Relaxed surfaces of Sr4InScBi2O12 (P-1)

Miller indices refer to the conventional cell with roughly a = 5.8 Å, b = 5.8 Å, c = 8.2 Å, alpha = 89.8°, beta = 90.0°, gamma = 90.0°. A slab's termination, or an adsorbate's site, needn't be the most stable one. Unless it was free, the lattice is the bulk crystal's, which may come from another functional.

A (001) slab (4 Bi, 2 In, 24 O, 2 Sc and 8 Sr atoms), relaxed in r2SCAN+rVV10 with the first 14 atoms held:
40
Lattice="5.7868 0 0 0.0003 5.8432 0 0 0 30.1118" pbc="T T F"
O 1.209 1.207 13.495
O 1.739 4.165 13.497
Bi 2.899 0.024 13.851
In 0.006 2.946 13.851
O 4.06 1.726 14.205
O 4.589 4.684 14.207
Sr 5.754 0.247 15.918
O 0.486 2.816 15.93
Sr 2.955 3.173 15.922
O 2.457 5.754 15.905
O 4.145 1.701 17.624
O 4.56 4.623 17.614
Sc 2.902 0.036 17.954
Bi 0.009 2.958 17.954
O 0.357 2.813 7.68
O 2.499 5.673 7.727
Sr 0.136 0.223 7.889
Sr 2.821 3.24 7.89
O 4.069 1.751 9.437
O 4.599 4.654 9.428
Sc 2.907 0.039 9.685
Bi 5.771 2.942 9.726
O 1.17 1.215 10.026
O 1.694 4.136 10.045
O 3.331 0.144 11.806
Sr 2.846 2.708 11.8
O 5.329 3.071 11.759
Sr 0.04 5.635 11.805
O 1.249 1.299 18.301
O 1.652 4.22 18.293
O 3.332 0.135 20
Sr 2.829 2.762 20.031
O 5.326 3.083 19.981
Sr 0.068 5.677 20.028
O 1.289 1.323 21.694
O 1.627 4.28 21.718
Bi 2.964 0.034 22.022
In 5.738 2.928 22.061
O 3.968 1.827 22.343
O 4.677 4.76 22.328

A (001) slab (8 Bi, 4 In, 48 O, 4 Sc and 16 Sr atoms), relaxed in r2SCAN+rVV10:
80
Lattice="8.2239 0 0 0.0797 8.2232 0 0 0 31.809" pbc="T T F"
Bi 6.183 2.309 7.624
O 4.009 3.028 7.704
O 6.167 0.35 8.087
O 0.174 2.455 8.135
In 2.107 2.824 8.089
O 2.137 5.066 8.75
Sr 8.184 0.107 9.565
O 2.322 1.464 9.728
O 6.026 2.628 9.74
O 1.655 6.117 9.7
Sr 4.459 0.134 9.789
Sr 4.331 4.436 9.85
O 6.362 5.977 9.804
Sr 8.165 4.302 9.946
O 6.51 0.09 11.441
O 0.059 2.385 11.535
O 2.441 4.063 11.518
O 4.14 6.537 11.506
Bi 2.092 2.001 11.747
Sc 6.221 2.128 11.787
Sc 2.107 6.127 11.835
Bi 6.221 6.251 11.834
O 4.167 1.729 12.022
O 1.812 8.182 12.08
O 5.934 4.185 12.181
O 0.056 5.894 12.162
O 6.584 1.894 13.847
O 1.894 2.366 13.808
Sr 4.031 3.883 13.846
Sr 8.152 3.983 13.849
O 6.004 6.743 13.83
Sr 3.948 8.136 13.823
Sr 8.202 8.131 13.81
O 2.522 5.898 13.859
O 1.78 8.185 15.537
O 4.19 1.692 15.555
O 5.849 4.132 15.574
O 0.101 5.785 15.581
In 2.1 2.037 15.923
Bi 6.213 2.09 15.901
Bi 2.133 6.159 15.908
In 6.246 6.212 15.886
O 8.245 2.464 16.228
O 2.497 4.118 16.235
O 6.566 0.064 16.272
O 4.156 6.557 16.254
Sr 0.144 0.118 17.999
Sr 4.398 0.113 17.986
O 2.342 1.506 17.979
O 5.824 2.351 17.95
Sr 0.195 4.266 17.96
Sr 4.315 4.366 17.963
O 6.453 5.883 18.001
O 1.762 6.356 17.962
O 0.066 2.356 19.647
O 2.412 4.064 19.628
O 6.534 0.067 19.729
O 4.179 6.52 19.787
Bi 2.125 1.998 19.975
Sc 6.239 2.123 19.974
Sc 2.125 6.122 20.022
Bi 6.254 6.248 20.062
O 4.206 1.712 20.303
O 5.905 4.186 20.291
O 0.063 5.864 20.274
O 1.836 8.16 20.369
Sr 0.181 3.947 21.863
O 1.984 2.272 22.005
Sr 4.016 3.813 21.959
Sr 3.887 8.116 22.02
O 6.691 2.132 22.109
O 2.32 5.621 22.069
O 6.024 6.785 22.082
Sr 0.162 8.142 22.244
O 6.21 3.183 23.059
In 6.239 5.426 23.72
O 8.172 5.795 23.674
O 2.179 7.899 23.722
O 4.338 5.221 24.105
Bi 2.163 5.941 24.185

A (001) slab (6 Bi, 3 In, 36 O, 3 Sc and 12 Sr atoms), relaxed in r2SCAN+rVV10 with the first 26 atoms held:
60
Lattice="5.7868 0 0 0.0003 5.8432 0 0 0 38.3163" pbc="T T F"
O 4.06 1.726 14.205
O 4.589 4.684 14.207
Sr 5.754 0.247 15.918
O 0.486 2.816 15.93
Sr 2.955 3.173 15.922
O 2.457 5.754 15.905
O 4.145 1.701 17.624
O 4.56 4.623 17.614
Sc 2.902 0.036 17.954
Bi 0.009 2.958 17.954
O 1.244 1.293 18.293
O 1.659 4.215 18.283
O 3.347 0.162 20.003
Sr 2.849 2.743 19.985
O 5.318 3.1 19.977
Sr 0.05 5.669 19.989
O 1.215 1.232 21.7
O 1.744 4.19 21.702
Bi 2.905 0.049 22.056
In 0.012 2.97 22.056
O 4.066 1.751 22.41
O 4.595 4.709 22.412
Sr 5.76 0.271 24.123
O 0.492 2.84 24.134
Sr 2.961 3.198 24.127
O 2.463 5.778 24.109
O 0.348 2.817 7.677
O 2.493 5.677 7.724
Sr 0.132 0.224 7.886
Sr 2.811 3.242 7.888
O 4.06 1.755 9.438
O 4.594 4.659 9.428
Sc 2.901 0.041 9.683
Bi 5.764 2.944 9.725
O 1.164 1.217 10.024
O 1.687 4.139 10.044
O 3.325 0.145 11.806
Sr 2.841 2.71 11.8
O 5.323 3.072 11.758
Sr 0.035 5.635 11.806
O 1.203 1.209 13.499
O 1.73 4.164 13.501
Bi 2.896 0.024 13.849
In 0.002 2.944 13.854
O 4.154 1.724 25.828
O 4.561 4.644 25.818
Sc 2.906 0.067 26.153
Bi 0.014 2.985 26.157
O 1.256 1.328 26.503
O 1.655 4.25 26.495
O 3.335 0.162 28.202
Sr 2.834 2.793 28.235
O 5.331 3.109 28.185
Sr 0.072 5.706 28.231
O 1.293 1.352 29.896
O 1.631 4.309 29.923
Bi 2.969 0.063 30.223
In 5.742 2.956 30.264
O 3.971 1.858 30.545
O 4.683 4.79 30.53
